Relaxed structures: amorphous Hf51Al49 oxynitride with 12% N

A learned potential made each cell by melting and quenching, and DFT then relaxed it at 0 K.

A cell of the glass, with its volume free (Al19Hf19N7O56), relaxed in r2SCAN+rVV10:
101
Lattice="10.3694 0 0 0 10.3694 0 0 0 10.3694" pbc="T T T"
O 0.231 6.014 0.102
O 1.984 0.352 0.494
O 2.805 5.647 0.538
Al 4.433 4.901 0.624
O 5.174 6.571 0.566
O 10.107 9.336 0.583
Hf 6.207 0.326 0.668
Al 2.481 2.054 0.673
O 1.019 3.053 0.651
O 3.971 3.11 0.69
Hf 8.69 5.661 0.948
N 7.897 7.491 0.908
O 8.538 3.011 1.301
Hf 3.295 7.566 1.337
Al 1.317 5.288 1.489
Al 6.179 7.734 1.489
N 4.854 9.159 1.456
Al 8.85 8.774 1.671
Al 0.891 10.093 1.73
Al 10.178 2.944 2.057
O 7.768 10.136 2.111
N 5.774 1.644 2.277
O 5.276 4.357 2.319
N 10.134 4.847 2.295
O 0.051 1.141 2.402
O 2.977 1.536 2.405
O 1.671 6.89 2.463
Al 4.304 2.808 2.579
Hf 7.089 3.273 2.73
O 2.239 9.276 2.673
Al 3.797 10.22 2.691
O 2.412 4.2 2.845
O 7.696 5.292 2.871
O 4.112 6.481 3.003
O 10.017 9.039 3.065
O 6.497 7.556 3.195
Al 9.164 0.364 3.531
Al 6.459 0.665 3.739
O 8.05 1.805 3.705
O 10.352 3.145 4.014
Hf 5.71 5.822 4.037
Al 1.118 8.146 3.961
Hf 9.43 5.282 4.143
O 4.802 10.206 4.148
Hf 2.568 5.826 4.235
Hf 2.004 2.705 4.258
O 4.043 2.664 4.377
O 0.597 6.433 4.603
O 6.569 4.031 4.669
Al 7.093 8.167 4.686
O 7.599 9.848 4.676
O 2.74 7.788 4.887
O 9.895 0.762 5.1
O 2.347 0.903 5.088
O 8.413 7.047 5.084
O 6.202 1.499 5.33
O 4.239 5.517 5.509
Al 9.53 2.461 5.605
O 2.081 4.22 5.566
O 5.739 7.508 5.553
O 0.453 8.765 5.594
O 9.174 4.208 5.825
Hf 4.308 0.957 5.863
Al 6.485 3.152 6.225
Al 7.494 0.46 6.297
Hf 1.044 0.126 6.396
Hf 3.982 7.926 6.519
O 8.036 2.135 6.671
O 0.575 2.235 6.764
Hf 9.402 7.789 6.759
O 6.04 10.059 7.017
N 4.711 2.777 7.08
N 3.153 9.81 7.059
Hf 3.308 4.534 7.153
O 8.738 9.787 7.193
O 6.993 4.688 7.322
Al 8.812 4.731 7.437
O 10.002 6.043 7.535
O 2.858 6.538 7.506
O 7.654 7.448 7.94
Al 6.551 8.863 8.209
O 5.15 7.781 8.341
O 0.921 0.368 8.448
O 1.699 4.414 8.387
O 0.205 8.289 8.399
O 9.362 3.748 8.748
Hf 0.675 2.58 8.767
Hf 6.327 5.948 8.819
Hf 1.235 6.535 8.859
O 2.721 2.017 9.144
Hf 4.773 2.481 9.103
O 4.652 4.656 9.07
Hf 2.836 10 9.131
Hf 9.432 9.958 9.164
O 4.646 0.457 9.641
O 9.337 1.521 9.594
O 7.356 9.719 9.582
O 6.613 2.075 9.831
Al 8.156 2.988 9.883
O 2.475 8.138 9.895
N 7.359 4.786 10.069

A cell of the glass, with its volume free (Al18Hf20N8O55), relaxed in r2SCAN+rVV10:
101
Lattice="10.5615 0 0 0 10.5615 0 0 0 10.5615" pbc="T T T"
O 5.84 0.563 0.149
N 9.375 3.32 0.074
O 3.817 3.903 0.208
O 7.13 6.323 0.224
Hf 2.194 9.854 0.153
Hf 0.66 2.252 0.336
Al 4.978 2.414 0.269
O 4.167 6.378 0.296
Hf 9.653 9.797 0.314
O 8.396 0.921 0.533
Al 5.638 5.138 0.512
Hf 2.137 5.208 0.634
O 6.38 3.466 0.771
O 4.28 9.506 0.793
O 9.233 8.14 1.258
N 0.691 0.259 1.353
O 2.464 7.987 1.424
O 4.257 1.614 1.644
Hf 8.098 2.679 1.591
O 1.357 3.571 1.757
Hf 4.612 7.717 1.801
Al 5.448 0.127 1.933
O 8.755 5.191 1.971
Al 9.721 6.707 2.079
O 5.544 5.757 2.259
O 0.757 6.05 2.364
O 6.195 8.921 2.475
O 6.829 1.113 2.609
O 3.005 5.377 2.728
O 9.576 1.979 2.92
Hf 0.305 0.516 3.337
Al 3.737 1.826 3.265
Hf 1.911 7.449 3.296
Al 4.568 4.95 3.456
O 4.463 0.204 3.602
O 7.581 3.386 3.666
Hf 1.398 4.238 3.738
O 9.177 7.129 3.719
O 3.855 7.983 3.717
N 1.967 1.779 3.885
O 0.99 9.093 3.929
O 4.491 3.266 3.997
Hf 8.279 5.193 4.069
Hf 7.62 8.494 4.082
N 8.981 10.093 4.072
Hf 7.879 1.344 4.215
O 6.828 6.519 4.52
O 10.162 4.239 4.66
Al 4.435 9.422 4.68
O 1.513 6.198 4.786
O 4.514 5.515 5.159
O 5.854 8.645 5.318
O 2.406 3.972 5.495
Hf 10.411 9 5.645
O 6.718 0.874 5.67
Al 5.486 6.911 5.718
Hf 2.321 1.21 5.818
Al 4.29 3.795 5.891
O 3.283 9.92 5.956
N 0.413 0.324 6.08
O 8.558 8.251 6.077
O 8.515 5.36 6.176
Al 9.926 4.347 6.449
O 4.049 2.053 6.489
Hf 2.2 5.849 6.623
O 6.008 3.608 6.654
O 3.887 7.366 6.898
N 1.178 7.989 6.952
Al 8.181 6.864 7.063
O 9.604 2.782 7.154
O 6.387 6.437 7.233
Hf 5.889 1.552 7.312
Al 2.81 8.803 7.271
O 0.471 5.295 7.398
Al 0.099 1.404 7.503
O 1.683 2.157 7.497
O 3.631 4.633 7.576
Al 6.629 4.704 7.829
O 5.915 10.405 8.319
O 7.51 1.776 8.582
O 8.138 4.348 8.623
Hf 3.001 2.984 8.797
Hf 4.401 6.53 8.802
N 8.848 6.986 8.757
Hf 0.407 7.254 8.832
Al 8.925 2.73 8.902
O 3.332 9.378 8.881
O 2.369 6.416 9.021
O 4.824 2.253 9.062
O 10.164 1.29 9.168
O 5.613 5.018 9.23
O 5.667 8.05 9.472
Al 4.963 9.713 9.61
Al 7.266 0.448 9.695
Al 7.423 7.747 9.728
O 7.978 9.409 9.719
O 1.471 3.816 9.79
N 0.625 9.033 9.765
O 2.338 1.295 10.039
Hf 8.858 5.309 10.303
O 0.181 6.013 10.528

A cell of the glass, with its volume free (Al19Hf19N7O56), relaxed in r2SCAN+rVV10:
101
Lattice="10.4256 0 0 0 10.4256 0 0 0 10.4256" pbc="T T T"
O 9.951 9.383 0.033
O 0.734 2.787 0.205
O 3.533 0.058 0.342
O 8.732 1.996 0.781
Hf 6.87 2.799 0.784
O 8.356 4.43 0.754
O 8.886 7.269 0.832
Al 7.311 5.865 0.873
N 1.655 8.084 0.921
Hf 5.365 10.035 1.131
O 5.97 4.612 1.248
O 3.388 5.796 1.305
O 7.29 9.192 1.268
O 0.945 0.629 1.358
Hf 2.642 1.899 1.427
O 0.285 5.459 1.376
Hf 9.918 3.498 1.674
Al 0.561 9.413 1.746
Al 4.507 4.77 2.215
N 6.29 1.16 2.258
O 4.712 8.421 2.307
Al 8.325 8.118 2.432
N 4.035 3.056 2.524
O 7.149 6.629 2.473
Hf 2.833 7.338 2.621
O 9.478 9.582 2.782
O 3.465 0.513 2.88
O 1.298 3.016 2.877
Al 0.108 6.053 3.045
O 9.234 1.969 3.304
Al 5.835 7.471 3.334
O 1.488 8.901 3.291
O 9.498 4.669 3.517
O 4.549 6.08 3.512
Hf 7.768 0.51 3.585
N 1.758 6.026 3.738
O 9.442 7.274 3.658
O 7.228 8.797 3.717
Hf 4.92 1.721 3.759
Al 0.361 2.007 4.097
Al 1.816 4.288 4.234
Al 2.503 10.208 4.201
Al 10.318 9.262 4.443
O 0.872 0.419 4.535
O 6.533 4.449 4.547
Hf 8.168 5.617 4.727
O 6.864 1.892 4.771
O 5.621 10.205 4.751
O 6.305 6.941 4.975
O 3.368 4.013 5.091
O 3.237 8.918 5.176
O 3.39 1.197 5.376
O 8.78 10.014 5.371
N 0.912 3.092 5.467
Hf 4.91 5.349 5.598
Al 6.937 3.239 5.823
Hf 7.229 8.591 5.824
O 0.453 8.539 5.943
Al 2.648 2.678 6.053
O 8.572 6.984 6.152
N 8.473 4.074 6.442
Hf 4.611 10.177 6.457
Hf 2.253 7.832 6.62
O 5.389 3.48 6.669
O 0.894 6.202 6.693
Al 9.986 2.992 6.75
O 3.77 6.505 6.779
O 6.89 0.087 7.042
O 5.595 8.436 7.005
O 6.288 5.788 7.182
Al 9.98 7.527 7.194
Al 8.651 0.069 7.258
O 9.656 1.429 7.479
O 2.872 2.987 7.722
O 3.107 9.358 7.697
O 8.74 8.757 7.8
O 4.848 1.131 7.915
Al 0.701 5.245 8.092
O 0.396 3.564 8.208
Hf 7.747 5.106 8.286
Hf 5.265 7.09 8.464
O 0.963 8.049 8.514
O 9.601 6.119 8.603
Al 6.325 0.462 8.747
Hf 4.753 3.066 8.673
O 1.407 0.808 9.079
Al 1.755 2.63 9.083
O 6.821 3.545 9.146
O 4.47 5.123 9.073
O 8.119 0.321 9.207
O 1.639 5.564 9.503
N 6.976 6.678 9.613
O 3.642 7.591 9.575
O 5.936 9.307 9.558
Hf 2.341 9.358 9.565
Hf 7.948 8.643 9.87
Hf 9.992 0.939 10.008
Al 3.246 5.908 10.024
O 5.784 1.514 10.129
O 3.25 2.799 10.136
Hf 0.301 6.941 10.382

A cell of the glass, with its volume free (Al18Hf19N8O53), relaxed in r2SCAN+rVV10:
98
Lattice="10.5249 0 0 0 10.5249 0 0 0 10.5249" pbc="T T T"
Al 1.565 1.676 0.002
Al 10.099 6.536 0.012
O 10.366 0.972 0.202
Hf 2.373 5.032 0.17
O 7.221 9.585 0.188
Al 3.705 0.021 0.589
N 6.037 7.453 0.567
O 5.395 0.76 0.654
O 1.439 3.27 0.798
O 9.335 7.952 0.847
O 9.059 3.447 0.921
O 0.58 5.698 1.131
O 3.877 4.032 1.213
Hf 5.272 2.737 1.354
O 2.36 0.823 1.458
N 6.526 4.355 1.494
Hf 5.021 5.853 1.466
Al 6.016 9.128 1.466
Hf 8.898 1.311 1.587
O 2.93 6.298 1.844
O 4.295 9.47 2.029
Hf 0.038 3.962 2.088
Al 9.798 8.71 2.34
O 0.862 9.292 2.636
O 8.712 10.089 2.552
N 10.4 1.947 2.949
Al 7.525 4.172 3.028
O 8.987 5.144 3.018
Hf 1.4 0.523 3.234
O 7.746 2.275 3.217
O 6.445 9.078 3.205
O 4.984 2.443 3.391
O 4.911 6.13 3.447
O 0.926 4.877 3.791
Hf 2.764 6.262 3.762
O 9.063 7.854 3.776
Hf 4.608 9.586 4.031
O 3.214 0.512 4.171
Al 7.932 9.193 4.181
Al 6.425 2.291 4.544
O 1.036 7.165 4.476
Hf 9.754 6.106 4.607
N 6.698 4.174 4.682
N 3.316 4.437 4.81
Hf 9.476 1.854 4.924
Al 5.143 5.059 4.863
O 1.479 2.274 4.997
N 3.535 8.058 4.969
O 8.518 0.049 5.109
O 5.631 0.603 5.053
Hf 3.681 2.364 5.097
Al 1.486 4.037 5.222
O 0.836 10.303 5.286
O 9.502 3.911 5.355
Hf 1.63 8.513 5.838
O 7.036 8.742 5.851
O 7.575 2.101 5.983
O 8.306 6.131 6.03
O 5.334 6.155 6.208
O 5.097 2.853 6.459
Hf 6.967 0.157 6.611
Hf 7.822 4.149 6.551
Al 4.098 7.299 6.648
O 10.032 1.676 6.821
O 1.104 4.766 6.768
O 10.512 7.605 6.81
Hf 1.324 0.848 7.03
O 2.723 2.346 7.08
O 2.469 7.082 7.245
Hf 6.931 7.127 7.24
O 2.78 9.887 7.152
Al 0.978 6.362 7.864
N 5.122 8.11 7.961
O 6.997 5.245 8.133
N 5.463 0.543 8.212
Al 1.623 3.713 8.161
O 0.112 10.158 8.233
O 8.008 0.181 8.321
Al 9.916 8.559 8.255
Al 4.174 9.759 8.269
Hf 4.435 2.441 8.395
O 8.621 3.281 8.384
O 8.221 8.032 8.612
O 0.9 2.211 8.824
Hf 9.447 1.462 8.881
O 3.124 3.896 9.052
O 0.933 5.094 9.149
O 0.345 7.45 9.241
Al 6.661 0.438 9.708
O 3.157 1.198 9.698
O 5.739 3.181 9.746
Al 4.732 7.664 9.732
O 3.83 9.195 9.949
Hf 7.609 4.119 9.986
O 3.961 6.175 10.101
O 8.45 5.957 10.248
O 7.791 1.696 10.357
Al 7.781 7.793 10.415

A cell of the glass, with its volume free (Al19Hf19N7O56), relaxed in r2SCAN+rVV10:
101
Lattice="10.4368 0 0 0 10.4368 0 0 0 10.4368" pbc="T T T"
Hf 0.868 2.526 0.098
O 6.478 4.658 0.392
N 0.801 8.525 0.396
O 8.861 5.52 0.543
O 8.783 2.825 0.703
O 1.963 0.9 0.846
O 7.472 7.549 0.799
O 4.03 4.203 0.864
Hf 9.509 7.499 0.943
Al 3.617 0.275 1.079
Al 8.622 1.063 1.156
O 8.727 9.625 1.242
N 1.561 3.906 1.399
O 2.9 6.553 1.445
Al 4.236 7.657 1.355
Hf 6.666 9.312 1.383
O 3.274 9.128 1.83
Hf 7.882 4.319 1.943
O 6.805 0.851 2.028
O 4.139 1.705 1.986
Al 3.237 3.287 2.105
O 0.395 6.327 2.065
Hf 1.618 8 2.267
O 5.539 7.952 2.418
O 9.412 1.144 2.818
O 6.255 3.377 2.939
Al 5.628 1.744 2.992
O 10.24 8.498 3.133
Hf 1.029 4.77 3.219
Al 9.123 9.857 3.209
N 9.428 4.071 3.309
O 7.513 9.132 3.333
O 7.179 5.729 3.449
N 3.281 4.114 3.755
Al 9.877 2.398 3.994
O 1.167 2.666 4.087
O 2.045 7.494 4.189
Hf 6.389 7.83 4.316
Hf 5.269 4.596 4.377
O 4.666 1.659 4.517
O 4.684 9.132 4.66
O 4.857 6.511 4.796
O 0.206 5.947 4.913
O 9.513 10.018 4.938
Hf 8.653 5.098 5.022
O 7.091 1.062 5.287
Hf 0.102 8.229 5.396
Hf 2.757 2.824 5.452
O 7.971 7.006 5.494
Hf 3.363 7.901 5.598
O 9.289 2.881 5.677
O 6.948 4.157 5.672
O 1.726 9.288 5.83
Hf 5.155 0.284 5.924
O 6.703 9.138 6.064
Al 8.23 10.285 6.112
O 4.406 4.102 6.188
O 1.277 1.367 6.629
O 1.357 3.879 6.562
Al 0.955 5.613 6.594
O 2.767 6.177 6.612
Hf 7.384 2.474 6.757
O 3.717 1.615 6.883
Al 0.067 2.539 7.027
O 9.467 5.226 7.011
O 9.012 8.876 7.023
O 0.603 7.266 7.123
Al 4.264 5.516 7.248
O 3.799 9.407 7.15
Al 1.953 10.306 7.297
O 5.221 7.098 7.396
Hf 7.413 7.613 7.416
O 6.109 1.02 7.621
N 8.86 1.079 7.55
O 0.701 9.468 8.422
Al 3.382 1.959 8.59
O 7.708 3.412 8.564
O 7.323 6.047 8.69
O 10.191 3.18 8.777
O 6.943 9.02 8.796
O 4.238 4.914 8.896
Al 0.853 7.638 8.913
Hf 4.455 8.436 8.856
Hf 9.027 9.822 8.899
O 2.587 0.409 8.955
Hf 9.175 5.081 8.957
O 2.742 7.51 9.162
Al 8.75 2.106 9.267
O 2.336 3.164 9.333
O 0.79 5.717 9.306
O 9.384 7.587 9.253
Al 5.945 0.716 9.356
O 4.914 2.205 9.523
O 7.572 0.848 9.99
Al 5.149 3.871 10.033
N 10.054 0.843 10.113
Al 1.17 10.194 10.078
Hf 2.583 5.278 10.25
Al 6.681 6.317 10.302
O 5.083 7.101 10.332
N 4.972 9.947 10.416

A cell of the glass, with its volume free (Al18Hf20N8O55), relaxed in r2SCAN+rVV10:
101
Lattice="10.5097 0 0 0 10.5097 0 0 0 10.5097" pbc="T T T"
O 7.242 4.46 0.006
O 4.67 5.289 0.004
O 4.304 7.975 0.238
O 0.431 9.149 0.171
Hf 5.042 1.881 0.302
Al 3.288 6.441 0.305
O 2.127 4.877 0.512
O 9.774 1.532 0.555
N 3.001 1.968 0.623
O 9.981 4.363 0.608
Al 4.737 9.456 1.1
O 7.055 1.781 1.216
Al 0.666 5.704 1.22
O 7.161 6.889 1.173
Hf 8.405 3.293 1.269
O 1.789 7.268 1.292
Al 3.07 3.681 1.454
Al 1.431 9.086 1.68
N 8.545 9.947 1.687
Hf 5.752 5.387 1.835
O 3.101 9.676 1.765
O 1.063 0.422 1.946
N 4.837 3.432 2.017
O 5.08 0.625 2.087
Al 6.917 0.229 2.192
Al 7.874 8.192 2.205
Al 9.873 0.835 2.294
O 3.842 6.043 2.314
O 6.128 8.991 2.308
O 9.215 6.968 2.62
Hf 3.094 1.031 2.765
N 7.367 4.227 2.765
O 9.794 2.708 2.918
O 2.228 2.96 2.891
O 0.881 5.315 2.957
O 0.949 8.514 3.321
Al 0.788 3.665 3.521
Hf 2.461 6.971 3.5
Hf 5.981 2.603 3.553
O 6.315 6.616 3.598
O 7.259 0.967 3.8
Al 5.528 8.19 3.866
Hf 8.171 5.69 4.023
Al 9.925 7.994 4.018
O 8.197 8.669 3.978
O 9.904 0.605 4.107
O 3.824 8.277 4.065
O 4.422 1.479 4.363
O 2.363 0.11 4.468
Al 9.464 2.289 4.795
Al 0.728 10.391 5.036
O 8.794 3.943 5.057
O 9.848 6.581 5.077
O 5.88 9.417 5.112
O 0.66 2.962 5.158
O 2.055 6.434 5.328
Hf 7.826 10.079 5.346
O 6.194 3.315 5.374
O 10.174 9.063 5.558
Hf 4.083 10.444 5.754
O 7.571 6.172 5.916
O 8.667 1.349 6.197
O 0.89 0.774 6.582
O 4.495 6.813 6.617
O 3.394 4.08 6.75
O 7.867 8.609 6.817
O 5.793 0.861 6.947
O 3.385 1.581 6.883
Hf 1.768 2.759 6.901
Hf 7.979 4.349 6.896
Hf 9.48 7.42 6.857
Hf 5.065 2.904 6.989
O 2.855 9.37 7.008
Hf 2.76 6.021 7.079
Hf 6.278 7.06 7.242
O 1.116 4.775 7.476
N 6.15 4.635 7.582
Al 1.244 9.983 7.769
Al 9.097 1.354 7.912
O 5.525 8.916 7.887
O 0.41 8.353 7.994
N 9.034 5.728 8.105
O 9.129 3.094 8.199
Al 6.159 10.488 8.464
O 10.336 0.368 8.744
O 7.804 0.527 8.832
O 1.187 2.655 8.899
Hf 3.8 8.858 8.927
Hf 10.488 4.445 9.039
N 2.604 7.066 9.036
O 5.25 2.895 9.117
O 6.434 6.571 9.142
O 2.27 10.239 9.261
Al 5.854 4.702 9.355
O 8.463 8.321 9.542
Al 0.962 7.755 9.597
Hf 8.211 6.453 10.031
N 5.126 10.438 10.011
O 10.457 6.432 10.171
Hf 9.061 10.027 10.202
Hf 1.317 1.176 10.331
